Relaxed structures from a DFT study of Al on Ga's site at the perfect basal screw dislocation in GaN (P63mc)

They can include metastable forms and reference structures, such as a clean host or a free molecule. Learned potentials proposed many of the starting structures, and made any amorphous part.

The defect in the dipole's cell (AlGa287N288), relaxed in r2SCAN:
576
Lattice="16.6421 -15.5336 1.5917 16.5744 15.5336 -1.592 0 0 12.7345" pbc="T T T"
N 23.271 7.435 -0.69
Ga 10.365 8.084 -0.626
N 12.206 7.45 -0.475
Ga 21.434 8.088 -0.517
N 21.437 10.042 -0.495
Ga 12.21 10.669 -0.487
N 21.43 4.876 -0.408
Ga 12.22 5.5 -0.417
N 17.738 7.458 -0.408
Ga 15.898 8.092 -0.399
N 15.9 10.041 -0.401
Ga 17.739 10.68 -0.397
Ga 21.415 2.924 -0.257
N 15.905 4.865 -0.314
Ga 17.74 5.509 -0.324
N 17.734 12.631 -0.322
Ga 15.896 13.266 -0.297
N 12.204 2.262 -0.184
N 17.724 2.275 -0.137
Ga 15.892 2.915 -0.146
N 15.928 -0.318 0.136
Ga 17.756 0.329 0.112
N 21.45 -0.313 0.199
Ga 12.24 0.317 0.181
N 3.86 2.275 0.209
Ga 29.74 2.913 0.196
N 17.769 -2.902 0.324
Ga 15.929 -2.268 0.299
Ga 23.254 0.364 0.263
N 12.245 -2.919 0.39
Ga 21.465 -2.267 0.418
N 10.43 -0.325 0.378
N 26.001 2.249 0.351
Ga 10.413 -2.269 0.533
N 23.299 -2.892 0.628
Ga 7.609 2.903 0.563
N 7.613 4.853 0.612
Ga 26.052 5.49 0.632
N 10.404 -5.502 0.653
Ga 23.309 -4.847 0.655
N 27.012 -5.498 0.94
Ga 6.701 -4.849 0.938
Ga 24.201 8.081 0.882
N 6.691 -2.894 0.965
Ga 24.216 2.904 1.016
N 24.221 4.853 0.982
Ga 9.443 5.49 0.965
N 9.431 7.443 0.951
Ga 27.022 -2.268 1.062
N 20.501 7.46 1.09
Ga 13.135 8.087 1.125
N 13.138 10.035 1.11
Ga 20.505 10.678 1.113
N 28.854 -2.918 1.204
Ga 4.854 -2.271 1.175
N 27.039 -0.324 1.217
N 9.392 2.248 1.244
N 13.147 4.86 1.199
Ga 20.502 5.511 1.185
N 14.975 7.453 1.193
Ga 18.662 8.095 1.177
N 18.664 10.045 1.186
Ga 14.975 10.675 1.192
Ga 6.644 0.35 1.318
N 18.665 4.872 1.273
Ga 14.982 5.503 1.265
N 14.975 12.625 1.279
Ga 18.658 13.267 1.278
N 4.838 -0.32 1.391
Ga 28.849 0.318 1.414
N 20.476 2.276 1.378
Ga 13.135 2.912 1.398
Ga 18.65 2.922 1.43
N 32.536 -0.318 1.457
Ga 1.148 0.328 1.482
N 14.968 2.271 1.461
N 14.999 -13.263 1.725
N 18.688 -0.315 1.728
Ga 15 0.322 1.711
Ga 20.512 0.342 1.743
Ga 18.679 -12.612 1.753
N 13.176 -0.324 1.788
N 28.81 2.263 1.779
Ga 4.794 2.926 1.841
N 18.698 -10.661 1.913
Ga 15.015 -10.031 1.922
N 15.008 -2.909 1.907
Ga 18.693 -2.265 1.907
Ga 26.984 2.908 1.948
N 13.18 -10.674 1.988
Ga 20.534 -10.02 1.999
N 15.008 -8.08 1.993
Ga 18.695 -7.438 2.009
N 18.698 -5.487 1.999
Ga 15.009 -4.859 1.994
N 20.531 -2.9 2.009
Ga 13.17 -2.273 1.955
N 24.297 -0.309 2.016
Ga 9.445 0.318 1.961
N 6.589 2.242 2.026
N 20.534 -8.072 2.095
Ga 13.168 -7.447 2.062
N 13.171 -5.499 2.076
Ga 20.539 -4.853 2.071
N 9.465 -8.091 2.236
N 9.463 -2.908 2.166
Ga 24.249 -2.254 2.23
N 26.996 4.85 2.183
Ga 6.663 5.49 2.193
Ga 24.236 -7.448 2.302
N 24.242 -5.492 2.269
Ga 9.472 -4.859 2.258
N 7.634 -5.496 2.507
Ga 26.08 -4.856 2.519
Ga 7.64 -2.257 2.546
N 23.269 7.443 2.497
N 26.071 -2.905 2.611
N 10.388 4.851 2.597
Ga 23.272 5.489 2.584
Ga 10.365 8.084 2.557
N 23.199 2.244 2.743
N 12.206 7.45 2.709
Ga 21.432 8.091 2.667
N 21.436 10.044 2.688
Ga 12.21 10.669 2.697
N 3.922 -2.903 2.766
Ga 29.779 -2.272 2.823
N 7.687 -0.313 2.758
Ga 26.054 0.319 2.818
Ga 10.378 2.907 2.833
N 21.43 4.877 2.776
Ga 12.22 5.5 2.767
N 17.738 7.458 2.775
Ga 15.898 8.091 2.785
N 15.9 10.041 2.782
Ga 17.739 10.68 2.787
Ga 21.403 2.927 2.934
N 15.905 4.865 2.87
Ga 17.741 5.508 2.859
N 17.735 12.631 2.862
Ga 15.896 13.266 2.887
N 2.077 -0.316 3.048
N 29.784 -0.323 2.99
Ga 3.901 0.339 3.032
N 12.204 2.262 3
N 17.727 2.275 3.045
Ga 15.894 2.915 3.037
Ga 31.608 0.322 3.067
N 17.756 -13.259 3.322
Ga 15.924 -12.618 3.332
N 15.929 -0.318 3.32
Ga 17.758 0.329 3.294
N 21.447 -0.318 3.384
Ga 12.24 0.317 3.364
N 3.859 2.275 3.392
Ga 29.742 2.912 3.381
N 15.938 -10.669 3.5
Ga 17.773 -10.025 3.51
N 17.769 -2.902 3.507
Ga 15.93 -2.267 3.482
Ga 23.253 0.351 3.453
N 26.001 2.247 3.538
N 21.463 -10.657 3.593
Ga 12.253 -10.034 3.604
N 17.771 -8.075 3.594
Ga 15.931 -7.442 3.585
N 15.934 -5.492 3.587
Ga 17.772 -4.853 3.582
N 12.246 -2.919 3.574
Ga 21.463 -2.27 3.601
N 10.43 -0.325 3.561
N 12.24 -8.084 3.661
Ga 21.465 -7.441 3.702
N 21.47 -5.488 3.68
Ga 12.244 -4.866 3.673
Ga 10.413 -2.27 3.716
Ga 7.609 2.903 3.746
Ga 10.399 -7.451 3.814
N 10.404 -5.5 3.838
Ga 23.309 -4.847 3.839
N 23.299 -2.892 3.811
N 7.613 4.853 3.795
Ga 26.051 5.489 3.815
N 23.302 -8.089 3.872
N 27.012 -5.498 4.124
Ga 6.701 -4.85 4.122
N 6.691 -2.894 4.148
Ga 9.443 5.49 4.148
N 9.431 7.444 4.135
Ga 24.202 8.084 4.068
Ga 27.021 -2.268 4.245
Ga 24.218 2.903 4.211
N 24.22 4.852 4.166
N 20.501 7.461 4.274
Ga 13.135 8.087 4.308
N 13.138 10.035 4.294
Ga 20.505 10.679 4.297
N 28.854 -2.918 4.388
Ga 4.854 -2.272 4.358
N 27.038 -0.324 4.401
N 9.392 2.248 4.427
N 13.147 4.859 4.382
Ga 14.982 5.503 4.448
Ga 20.501 5.513 4.37
N 14.975 7.453 4.376
Ga 18.661 8.095 4.36
N 18.664 10.045 4.37
Ga 14.975 10.675 4.376
Ga 6.644 0.35 4.502
N 18.665 4.872 4.457
N 14.974 12.625 4.463
Ga 18.658 13.267 4.462
N 4.838 -0.32 4.575
N 32.536 -0.318 4.642
Ga 28.848 0.317 4.598
N 14.97 2.271 4.644
N 20.471 2.275 4.567
Ga 13.136 2.912 4.582
Ga 18.647 2.922 4.616
Ga 1.148 0.328 4.666
N 15.001 -13.263 4.909
Ga 18.678 -12.612 4.937
N 18.686 -0.315 4.912
Ga 15.001 0.322 4.894
Ga 20.51 0.34 4.927
N 13.176 -0.323 4.971
N 28.811 2.262 4.964
Ga 4.794 2.926 5.024
N 18.697 -10.661 5.096
Ga 15.015 -10.031 5.106
N 15.009 -2.909 5.09
Ga 13.17 -2.272 5.139
Ga 18.692 -2.266 5.091
Ga 9.445 0.318 5.144
Ga 26.984 2.906 5.134
N 13.18 -10.675 5.172
Ga 20.534 -10.02 5.183
N 15.008 -8.081 5.177
Ga 13.168 -7.448 5.246
Ga 18.695 -7.438 5.192
N 18.698 -5.488 5.183
Ga 15.009 -4.859 5.177
N 20.53 -2.901 5.194
N 24.296 -0.311 5.201
N 6.589 2.242 5.209
N 20.534 -8.072 5.279
N 13.171 -5.499 5.26
Ga 20.538 -4.854 5.255
N 9.464 -8.092 5.419
Ga 9.472 -4.858 5.443
N 9.463 -2.907 5.35
Ga 24.248 -2.255 5.414
N 26.996 4.849 5.367
Ga 6.663 5.49 5.377
Ga 24.236 -7.447 5.485
N 24.242 -5.492 5.453
N 7.634 -5.494 5.692
Ga 26.08 -4.856 5.703
Ga 7.64 -2.257 5.73
N 23.269 7.442 5.681
Ga 10.365 8.084 5.741
N 26.071 -2.905 5.795
N 10.388 4.851 5.781
Ga 23.272 5.488 5.77
N 7.687 -0.313 5.941
N 23.199 2.243 5.939
N 12.206 7.45 5.893
Ga 21.432 8.091 5.851
N 21.436 10.044 5.872
Ga 12.21 10.669 5.88
N 3.922 -2.902 5.95
Ga 29.778 -2.272 6.007
Ga 26.052 0.319 6.002
Ga 10.378 2.907 6.017
N 21.43 4.877 5.96
Ga 12.22 5.5 5.95
Ga 17.741 5.508 6.043
N 17.738 7.458 5.959
Ga 15.898 8.091 5.968
N 15.9 10.041 5.966
Ga 17.739 10.68 5.971
N 17.735 12.631 6.045
Ga 21.403 2.927 6.121
N 15.905 4.865 6.054
Ga 15.896 13.266 6.07
N 2.077 -0.316 6.232
N 29.783 -0.323 6.175
Ga 3.901 0.339 6.216
N 12.204 2.262 6.183
N 17.726 2.275 6.231
Ga 15.894 2.915 6.222
Ga 31.607 0.322 6.251
N 17.756 -13.259 6.506
Ga 15.924 -12.619 6.516
N 15.929 -0.318 6.503
Ga 12.24 0.317 6.548
Ga 17.757 0.329 6.479
N 21.445 -0.319 6.568
Ga 23.251 0.351 6.639
N 3.86 2.275 6.576
Ga 29.74 2.911 6.566
N 15.938 -10.669 6.684
Ga 17.773 -10.025 6.694
N 17.769 -2.902 6.691
Ga 15.93 -2.268 6.666
N 10.43 -0.325 6.745
N 25.999 2.246 6.725
N 21.463 -10.657 6.776
Ga 12.252 -10.035 6.788
N 12.24 -8.085 6.845
N 17.771 -8.075 6.777
Ga 15.931 -7.442 6.769
N 15.934 -5.493 6.771
Ga 17.772 -4.853 6.766
N 12.246 -2.919 6.757
Ga 21.462 -2.27 6.785
Ga 21.465 -7.441 6.885
N 21.47 -5.488 6.864
Ga 12.244 -4.866 6.857
Ga 10.413 -2.269 6.9
Ga 7.609 2.904 6.93
Ga 10.399 -7.452 6.997
N 10.404 -5.5 7.022
Ga 23.309 -4.847 7.023
N 23.299 -2.891 6.996
N 7.613 4.853 6.979
Ga 26.051 5.486 6.999
N 23.302 -8.089 7.056
N 27.012 -5.498 7.308
Ga 6.701 -4.85 7.306
N 6.691 -2.894 7.332
Ga 9.443 5.49 7.332
N 9.431 7.443 7.319
Ga 24.202 8.081 7.253
Ga 27.02 -2.267 7.429
Ga 24.215 2.902 7.408
N 24.22 4.852 7.351
Ga 4.854 -2.272 7.542
N 20.501 7.461 7.458
Ga 13.134 8.087 7.492
Ga 18.662 8.095 7.544
N 13.137 10.036 7.478
Ga 20.505 10.678 7.481
N 28.853 -2.917 7.572
N 27.035 -0.322 7.587
N 9.393 2.248 7.611
N 13.147 4.86 7.566
N 18.665 4.872 7.641
Ga 14.982 5.503 7.632
Ga 20.502 5.513 7.555
N 14.975 7.454 7.56
N 18.664 10.045 7.554
Ga 14.975 10.675 7.559
N 14.974 12.625 7.646
Ga 18.659 13.267 7.645
Ga 6.644 0.35 7.686
N 4.838 -0.32 7.758
N 32.536 -0.318 7.825
Ga 1.148 0.328 7.849
Ga 28.846 0.317 7.782
N 14.969 2.27 7.828
N 20.474 2.276 7.755
Ga 13.135 2.912 7.765
Ga 18.649 2.922 7.801
N 15 -13.263 8.094
Ga 18.679 -12.612 8.12
N 18.686 -0.315 8.096
Ga 15 0.322 8.078
Ga 20.51 0.34 8.111
N 28.807 2.262 8.15
N 13.176 -0.324 8.155
Ga 4.794 2.926 8.208
N 18.698 -10.661 8.28
Ga 15.014 -10.031 8.29
N 15.008 -2.909 8.274
Ga 13.17 -2.273 8.322
Ga 18.692 -2.266 8.274
Ga 9.445 0.318 8.328
Ga 26.979 2.903 8.324
N 13.179 -10.675 8.357
Ga 20.534 -10.02 8.367
N 15.008 -8.081 8.361
Ga 13.167 -7.448 8.43
Ga 18.695 -7.438 8.376
N 13.171 -5.5 8.443
N 18.698 -5.488 8.366
Ga 15.009 -4.859 8.361
Ga 20.538 -4.853 8.439
N 20.53 -2.9 8.378
N 24.29 -0.305 8.387
N 6.59 2.242 8.393
N 20.534 -8.072 8.463
N 9.463 -2.908 8.534
N 9.465 -8.094 8.603
N 24.242 -5.492 8.636
Ga 9.472 -4.859 8.627
Ga 24.247 -2.251 8.598
N 26.995 4.847 8.552
Ga 6.663 5.49 8.56
Ga 24.236 -7.447 8.669
N 7.634 -5.496 8.876
Ga 26.079 -4.855 8.886
Ga 7.64 -2.257 8.914
N 23.27 7.436 8.867
Ga 10.365 8.084 8.924
N 26.069 -2.903 8.979
N 10.388 4.851 8.964
Ga 23.276 5.48 8.96
Ga 21.433 8.089 9.035
N 3.922 -2.902 9.134
N 7.687 -0.313 9.125
N 21.43 4.876 9.145
Ga 12.219 5.5 9.134
N 12.206 7.45 9.076
N 17.738 7.458 9.143
N 15.9 10.042 9.15
N 21.437 10.042 9.056
Ga 12.209 10.67 9.064
Ga 29.779 -2.272 9.19
Ga 26.046 0.327 9.185
N 23.214 2.263 9.157
Ga 10.378 2.907 9.2
N 15.905 4.865 9.237
Ga 17.74 5.509 9.226
Ga 15.898 8.092 9.152
Ga 17.739 10.68 9.154
N 17.735 12.631 9.229
Ga 21.408 2.925 9.308
Ga 15.896 13.266 9.254
N 2.077 -0.316 9.415
N 29.784 -0.323 9.357
Ga 3.901 0.339 9.399
Ga 31.608 0.322 9.434
N 12.204 2.262 9.367
N 17.724 2.275 9.414
Ga 15.892 2.915 9.405
N 17.756 -13.259 9.69
Ga 15.925 -12.618 9.7
N 15.928 -0.318 9.687
Ga 12.24 0.317 9.732
Ga 17.756 0.329 9.662
Ga 29.742 2.913 9.748
Ga 15.929 -2.268 9.85
N 21.446 -0.317 9.752
Ga 23.25 0.359 9.829
N 3.86 2.275 9.76
N 15.938 -10.669 9.868
Ga 17.774 -10.025 9.878
Ga 17.772 -4.853 9.949
N 12.245 -2.919 9.941
N 17.769 -2.903 9.874
N 10.43 -0.325 9.929
N 25.955 2.27 9.912
N 21.463 -10.657 9.96
Ga 12.251 -10.036 9.972
N 12.239 -8.085 10.029
N 17.771 -8.075 9.961
Ga 15.931 -7.442 9.952
N 15.934 -5.493 9.954
N 21.47 -5.488 10.048
Ga 12.243 -4.867 10.04
Ga 21.463 -2.268 9.969
Ga 21.465 -7.441 10.069
Ga 10.413 -2.269 10.084
Ga 7.609 2.903 10.113
N 23.302 -8.089 10.239
Ga 10.398 -7.455 10.182
N 10.404 -5.502 10.206
Ga 23.309 -4.846 10.206
N 23.299 -2.891 10.18
N 7.613 4.853 10.162
Ga 26.043 5.48 10.183
Ga 24.202 8.084 10.435
N 27.012 -5.498 10.491
Ga 6.701 -4.85 10.489
N 6.691 -2.894 10.516
N 24.222 4.799 10.533
Ga 9.443 5.49 10.516
N 9.431 7.444 10.502
Ga 27.02 -2.264 10.611
Al 24.223 2.9 10.562
N 20.5 7.46 10.641
Ga 4.854 -2.272 10.726
N 13.147 4.86 10.749
Ga 20.5 5.512 10.737
N 14.975 7.454 10.744
Ga 13.134 8.087 10.675
Ga 18.661 8.095 10.728
N 13.137 10.036 10.661
N 18.664 10.045 10.737
Ga 14.975 10.676 10.743
Ga 20.505 10.678 10.664
N 28.852 -2.916 10.755
N 27.035 -0.316 10.764
N 9.393 2.248 10.794
N 18.663 4.872 10.824
Ga 14.982 5.503 10.815
N 14.974 12.625 10.83
Ga 18.659 13.267 10.829
N 4.838 -0.32 10.942
Ga 6.644 0.35 10.869
N 20.466 2.274 10.935
Ga 13.135 2.912 10.949
N 32.536 -0.318 11.008
Ga 1.148 0.328 11.033
Ga 28.848 0.319 10.963
N 14.968 2.27 11.011
Ga 18.645 2.922 10.984
N 15 -13.263 11.277
Ga 18.679 -12.612 11.304
N 13.176 -0.324 11.339
N 18.685 -0.316 11.28
Ga 15 0.322 11.261
Ga 20.507 0.341 11.294
N 28.806 2.264 11.328
Ga 4.794 2.926 11.392
N 13.18 -10.674 11.54
N 18.698 -10.661 11.464
Ga 15.015 -10.031 11.473
N 15.009 -8.08 11.544
Ga 15.009 -4.859 11.545
N 15.008 -2.909 11.458
Ga 13.17 -2.273 11.506
Ga 18.692 -2.266 11.458
Ga 9.445 0.318 11.511
Ga 26.982 2.91 11.495
Ga 20.534 -10.02 11.55
N 20.534 -8.072 11.646
Ga 13.168 -7.448 11.612
Ga 18.695 -7.438 11.56
N 13.171 -5.499 11.627
N 18.698 -5.487 11.55
Ga 20.539 -4.852 11.623
N 20.531 -2.899 11.562
N 24.299 -0.312 11.569
N 6.59 2.242 11.576
N 9.463 -2.908 11.717
N 26.996 4.853 11.735
Ga 6.663 5.49 11.744
N 9.462 -8.099 11.787
N 24.243 -5.492 11.82
Ga 9.472 -4.858 11.81
Ga 24.249 -2.255 11.782
Ga 24.236 -7.447 11.853
N 7.634 -5.495 12.059
Ga 26.081 -4.855 12.07
Ga 7.64 -2.257 12.097
N 10.388 4.851 12.148
Ga 23.276 5.478 12.126
N 26.072 -2.904 12.162
N 3.922 -2.903 12.317
N 7.687 -0.313 12.309
N 23.223 2.26 12.251
Ga 29.778 -2.271 12.373
Ga 26.055 0.319 12.37
Ga 10.378 2.907 12.384
N 29.783 -0.322 12.54
N 2.077 -0.316 12.599
Ga 3.901 0.339 12.583
Ga 31.608 0.322 12.617
N 17.756 -13.259 12.874
Ga 15.925 -12.618 12.883
N 15.938 -10.669 13.051
N 21.463 -10.657 13.143
Ga 17.774 -10.025 13.061
N 17.771 -8.075 13.145
Ga 15.931 -7.442 13.136
N 15.934 -5.492 13.138
Ga 17.772 -4.853 13.133
Ga 12.252 -10.033 13.155
N 12.24 -8.083 13.212
N 21.47 -5.488 13.231
Ga 12.243 -4.867 13.224
Ga 21.465 -7.441 13.253
N 23.302 -8.089 13.423
Ga 10.398 -7.454 13.363
